Relaxed structures from a DFT study of P on Si's site next to interstitial H in HfSiO4 (I41/amd)

They can include metastable forms, forms that only their symmetry keeps from distorting, and reference structures, such as a clean host or a free molecule. Many lattices were held, and may come from another functional. Learned potentials proposed many of the starting structures, and made any amorphous part.

A supercell with the defect (1 H, 16 Hf, 64 O, 1 P and 15 Si atoms), relaxed in r2SCAN:
97
Lattice="-6.5812 -6.5812 -5.9708 -6.5812 6.5812 5.9708 -6.5812 6.5812 -5.9708" pbc="T T T"
O -13.198 0.443 -10.783
Si -13.161 1.656 -9.697
O -11.942 1.636 -8.623
O -14.364 1.669 -8.61
Hf -9.872 1.657 -8.201
O -9.872 -2.838 -7.841
O -9.872 -0.423 -7.792
O -16.453 3.719 -7.842
O -9.872 3.735 -7.788
O -13.161 3.73 -7.13
Si -9.872 -1.653 -6.732
Hf -13.16 1.652 -6.717
Si -16.453 4.924 -6.74
Si -9.872 4.969 -6.714
O -11.087 1.642 -6.296
O -8.656 1.642 -6.296
O -11.086 -1.665 -5.652
O -8.658 -1.664 -5.652
O -17.667 4.923 -5.657
O -15.239 4.924 -5.657
O -11.088 4.898 -5.627
O -8.656 4.897 -5.627
Hf -6.577 -1.643 -5.223
Si -9.872 1.618 -5.22
Hf -13.16 4.937 -5.227
Hf -6.583 4.937 -5.227
O -6.537 -3.712 -4.802
O -13.167 0.434 -4.804
O -6.576 0.433 -4.804
O -13.166 2.864 -4.802
O -6.576 2.863 -4.802
O -13.127 7.025 -4.812
O -9.872 0.391 -4.155
O -9.872 2.825 -4.13
O -16.453 7.011 -4.15
O -9.872 7.05 -3.987
Hf -9.872 -1.711 -3.779
Si -13.165 1.647 -3.727
Si -6.578 1.647 -3.727
Hf -16.453 4.95 -3.743
Hf -9.871 4.893 -3.71
Si -13.164 8.237 -3.726
O -7.801 -1.656 -3.323
O -5.372 -1.637 -3.319
O -11.944 4.942 -3.313
O -7.799 4.941 -3.314
O -14.372 4.952 -3.325
O -5.371 4.952 -3.325
O -14.383 8.217 -2.653
O -11.951 1.643 -2.649
O -7.792 1.643 -2.65
O -14.38 1.654 -2.643
O -5.363 1.654 -2.643
O -11.96 8.25 -2.639
Hf -3.291 1.678 -2.275
Si -6.584 -1.639 -2.241
Hf -9.872 1.614 -2.242
Si -13.161 4.947 -2.24
Si -6.582 4.947 -2.24
Hf -9.872 8.225 -2.229
O -3.291 -0.438 -1.89
O -9.871 -0.444 -1.839
O -9.872 3.703 -1.819
O -9.871 6.134 -1.799
O -6.569 -0.421 -1.161
O -13.149 3.73 -1.166
O -6.595 3.731 -1.166
O -13.163 6.157 -1.158
O -6.581 6.157 -1.158
O -13.164 10.311 -1.16
Hf -13.154 1.664 -0.736
Hf -6.589 1.665 -0.736
Si -9.872 4.918 -0.737
Hf -13.164 8.233 -0.746
O -11.085 1.635 -0.331
O -8.658 1.635 -0.331
O -4.514 1.85 -0.289
O -2.066 1.852 -0.289
O -11.09 8.237 -0.329
O -8.653 8.238 -0.329
H -3.288 0.194 0.027
O -11.087 4.923 0.338
O -8.657 4.923 0.338
P -3.29 1.425 0.665
Si -9.872 1.645 0.749
Hf -6.586 4.939 0.748
Si -9.872 8.229 0.737
O -6.624 2.87 1.169
O -3.29 2.713 1.726
O -9.872 2.856 1.828
O -9.872 7.021 1.813
O -9.872 9.443 1.819
Hf -9.872 4.934 2.24
O -5.361 4.925 2.648
O -7.79 4.944 2.652
Si -6.578 4.942 3.73
O -6.594 6.16 4.81

A supercell with the defect (1 H, 16 Hf, 64 O, 1 P and 15 Si atoms), relaxed in HSE06:
97
Lattice="-6.5812 -6.5812 -5.9708 -6.5812 6.5812 5.9708 -6.5812 6.5812 -5.9708" pbc="T T T"
O -13.194 0.445 -10.785
Si -13.16 1.655 -9.697
O -11.944 1.637 -8.622
O -14.361 1.667 -8.608
Hf -9.872 1.657 -8.201
O -9.872 -2.836 -7.842
O -9.872 -0.426 -7.795
O -16.453 3.722 -7.845
O -9.872 3.738 -7.79
O -13.16 3.732 -7.128
Si -9.872 -1.653 -6.731
Hf -13.16 1.651 -6.717
Si -16.453 4.924 -6.74
Si -9.872 4.967 -6.714
O -11.084 1.643 -6.298
O -8.659 1.643 -6.298
O -17.664 4.923 -5.656
O -15.242 4.923 -5.656
O -11.083 -1.662 -5.648
O -8.661 -1.662 -5.648
O -11.085 4.899 -5.626
O -8.658 4.899 -5.625
Hf -6.576 -1.643 -5.223
Si -9.872 1.62 -5.22
Hf -13.16 4.936 -5.227
Hf -6.584 4.936 -5.227
O -6.54 -3.715 -4.804
O -13.167 0.436 -4.806
O -6.577 0.436 -4.806
O -13.167 2.86 -4.804
O -6.577 2.86 -4.804
O -13.13 7.026 -4.814
O -9.872 0.397 -4.153
O -9.872 2.824 -4.128
O -16.453 7.014 -4.149
O -9.873 7.053 -3.987
Hf -9.872 -1.707 -3.779
Si -13.165 1.646 -3.727
Si -6.578 1.647 -3.727
Hf -9.872 4.894 -3.71
Hf -16.453 4.95 -3.743
Si -13.165 8.236 -3.726
O -7.798 -1.656 -3.324
O -5.375 -1.637 -3.32
O -11.947 4.941 -3.315
O -7.797 4.941 -3.315
O -14.37 4.951 -3.327
O -5.374 4.952 -3.327
O -14.381 8.218 -2.651
O -11.954 1.642 -2.648
O -7.79 1.642 -2.648
O -14.378 1.652 -2.642
O -5.365 1.652 -2.642
O -11.964 8.248 -2.637
Hf -3.29 1.679 -2.276
Si -6.584 -1.639 -2.24
Hf -9.872 1.616 -2.242
Si -13.161 4.946 -2.24
Si -6.582 4.946 -2.24
Hf -9.872 8.225 -2.232
O -3.29 -0.44 -1.889
O -9.871 -0.445 -1.84
O -9.872 3.707 -1.821
O -9.872 6.132 -1.802
O -6.57 -0.424 -1.159
O -13.15 3.733 -1.164
O -6.593 3.732 -1.164
O -13.163 6.154 -1.156
O -6.58 6.153 -1.156
O -13.164 10.314 -1.158
Hf -13.154 1.664 -0.736
Hf -6.589 1.664 -0.735
Si -9.872 4.92 -0.736
Hf -13.164 8.232 -0.746
O -11.082 1.638 -0.333
O -8.661 1.638 -0.332
O -4.512 1.845 -0.29
O -2.068 1.847 -0.29
O -11.087 8.238 -0.331
O -8.656 8.238 -0.331
H -3.289 0.193 0.03
O -11.084 4.924 0.341
O -8.659 4.924 0.34
P -3.29 1.425 0.665
Si -9.872 1.647 0.749
Hf -6.586 4.938 0.748
Si -9.872 8.23 0.737
O -6.622 2.866 1.166
O -3.291 2.708 1.726
O -9.872 2.854 1.831
O -9.872 7.024 1.816
O -9.872 9.44 1.822
Hf -9.872 4.936 2.242
O -5.364 4.926 2.647
O -7.787 4.944 2.65
Si -6.578 4.942 3.73
O -6.592 6.157 4.812

A supercell with the defect (1 H, 16 Hf, 64 O, 1 P and 15 Si atoms), relaxed in PBEsol:
97
Lattice="-6.5812 -6.5812 -5.9708 -6.5812 6.5812 5.9708 -6.5812 6.5812 -5.9708" pbc="T T T"
O -13.2 0.441 -10.793
Si -13.161 1.655 -9.697
O -11.94 1.636 -8.614
O -14.368 1.668 -8.601
Hf -9.872 1.662 -8.201
O -9.872 -2.837 -7.85
O -16.453 3.716 -7.851
O -9.872 -0.418 -7.801
O -9.872 3.738 -7.796
O -13.16 3.727 -7.121
Si -9.872 -1.65 -6.732
Hf -13.16 1.652 -6.716
Si -16.453 4.923 -6.74
Si -9.872 4.975 -6.712
O -11.089 1.644 -6.305
O -8.655 1.644 -6.305
O -11.089 -1.664 -5.642
O -8.655 -1.664 -5.642
O -17.669 4.924 -5.648
O -15.237 4.924 -5.648
O -11.091 4.892 -5.616
O -8.653 4.891 -5.616
Hf -6.577 -1.643 -5.224
Si -9.872 1.618 -5.219
Hf -13.16 4.937 -5.226
Hf -6.584 4.937 -5.226
O -6.538 -3.71 -4.812
O -13.166 0.431 -4.814
O -6.577 0.431 -4.814
O -13.167 2.865 -4.811
O -6.577 2.866 -4.811
O -13.125 7.022 -4.822
O -9.872 0.388 -4.146
O -9.872 2.825 -4.119
O -16.453 7.011 -4.139
O -9.873 7.045 -3.983
Hf -9.872 -1.712 -3.779
Si -13.165 1.647 -3.727
Si -6.579 1.647 -3.727
Hf -9.872 4.892 -3.712
Hf -16.453 4.952 -3.743
Si -13.163 8.236 -3.726
O -7.803 -1.657 -3.332
O -5.37 -1.636 -3.329
O -11.942 4.942 -3.323
O -7.802 4.943 -3.323
O -14.375 4.952 -3.334
O -5.369 4.953 -3.334
O -11.949 1.64 -2.64
O -7.795 1.64 -2.64
O -14.382 1.653 -2.633
O -5.361 1.653 -2.633
O -14.384 8.218 -2.643
O -11.957 8.249 -2.63
Hf -3.291 1.68 -2.273
Si -6.584 -1.639 -2.241
Hf -9.872 1.614 -2.241
Si -13.162 4.947 -2.24
Si -6.582 4.947 -2.24
Hf -9.872 8.225 -2.226
O -9.872 -0.444 -1.85
O -3.29 -0.431 -1.899
O -9.872 3.7 -1.828
O -9.872 6.136 -1.81
O -6.567 -0.42 -1.151
O -13.147 3.728 -1.157
O -6.596 3.728 -1.157
O -13.165 10.308 -1.15
O -13.164 6.159 -1.148
O -6.58 6.159 -1.148
Hf -13.155 1.664 -0.736
Hf -6.588 1.663 -0.736
Si -9.872 4.918 -0.737
Hf -13.165 8.233 -0.745
O -11.088 1.635 -0.34
O -8.656 1.635 -0.34
O -4.515 1.855 -0.3
O -2.066 1.858 -0.3
O -11.093 8.238 -0.338
O -8.651 8.238 -0.338
H -3.287 0.173 0.018
O -11.089 4.925 0.347
O -8.654 4.925 0.347
P -3.29 1.425 0.666
Si -9.872 1.647 0.749
Hf -6.585 4.938 0.747
Si -9.872 8.231 0.739
O -6.623 2.871 1.159
O -3.29 2.714 1.734
O -9.872 2.861 1.838
O -9.872 7.02 1.823
O -9.872 9.448 1.828
Hf -9.872 4.936 2.239
O -7.792 4.945 2.642
O -5.359 4.924 2.639
Si -6.578 4.942 3.73
O -6.596 6.162 4.82

A supercell with the defect (1 H, 16 Hf, 64 O, 1 P and 15 Si atoms), relaxed in RPBE:
97
Lattice="-6.5812 -6.5812 -5.9708 -6.5812 6.5812 5.9708 -6.5812 6.5812 -5.9708" pbc="T T T"
O -13.205 0.438 -10.783
Si -13.162 1.655 -9.697
O -11.936 1.632 -8.624
O -14.371 1.671 -8.61
Hf -9.872 1.661 -8.201
O -9.872 -2.839 -7.843
O -9.871 -0.414 -7.79
O -16.452 3.713 -7.838
O -9.872 3.734 -7.787
O -13.158 3.724 -7.131
Si -9.872 -1.65 -6.732
Hf -13.159 1.652 -6.716
Si -16.453 4.925 -6.739
Si -9.872 4.974 -6.714
O -11.093 1.644 -6.295
O -8.651 1.644 -6.295
O -11.092 -1.666 -5.653
O -8.651 -1.666 -5.653
O -17.673 4.925 -5.658
O -15.233 4.925 -5.657
O -11.093 4.894 -5.628
O -8.65 4.894 -5.627
Hf -6.577 -1.643 -5.224
Si -9.872 1.616 -5.219
Hf -13.16 4.937 -5.226
Hf -6.583 4.937 -5.226
O -6.534 -3.707 -4.801
O -13.166 0.427 -4.804
O -6.577 0.427 -4.804
O -13.167 2.869 -4.8
O -6.576 2.87 -4.8
O -13.12 7.018 -4.812
O -9.872 0.382 -4.156
O -9.872 2.828 -4.13
O -16.453 7.007 -4.149
O -9.873 7.043 -3.987
Hf -9.871 -1.718 -3.779
Si -13.165 1.646 -3.727
Si -6.578 1.646 -3.727
Hf -9.872 4.892 -3.713
Hf -16.453 4.951 -3.743
Si -13.163 8.236 -3.726
O -7.807 -1.657 -3.321
O -5.366 -1.635 -3.319
O -11.938 4.943 -3.313
O -7.805 4.944 -3.313
O -14.378 4.954 -3.324
O -5.366 4.955 -3.325
O -11.945 1.64 -2.65
O -7.798 1.64 -2.65
O -14.388 8.214 -2.654
O -5.358 1.649 -2.643
O -14.386 1.65 -2.643
O -11.954 8.252 -2.639
Hf -3.29 1.679 -2.273
Si -6.584 -1.639 -2.241
Hf -9.872 1.612 -2.243
Si -13.161 4.947 -2.24
Si -6.582 4.947 -2.24
Hf -9.872 8.225 -2.225
O -3.29 -0.429 -1.892
O -9.871 -0.44 -1.84
O -9.871 3.696 -1.818
O -9.872 6.14 -1.798
O -6.566 -0.416 -1.161
O -13.146 3.724 -1.168
O -6.596 3.723 -1.169
O -13.163 6.162 -1.158
O -6.581 6.162 -1.158
O -13.166 10.305 -1.16
Hf -13.154 1.662 -0.736
Hf -6.589 1.662 -0.736
Si -9.872 4.917 -0.738
Hf -13.165 8.233 -0.745
O -11.091 1.632 -0.33
O -8.652 1.632 -0.33
O -4.52 1.864 -0.29
O -2.061 1.867 -0.29
O -11.096 8.239 -0.327
O -8.647 8.238 -0.327
H -3.288 0.188 0.016
O -11.092 4.923 0.337
O -8.651 4.923 0.336
P -3.29 1.425 0.664
Si -9.872 1.646 0.748
Hf -6.585 4.938 0.747
Si -9.872 8.23 0.739
O -6.628 2.874 1.17
O -3.291 2.719 1.733
O -9.872 2.863 1.827
O -9.872 7.015 1.812
O -9.872 9.45 1.818
Hf -9.872 4.935 2.238
O -5.355 4.924 2.65
O -7.796 4.946 2.652
Si -6.578 4.942 3.73
O -6.596 6.165 4.81
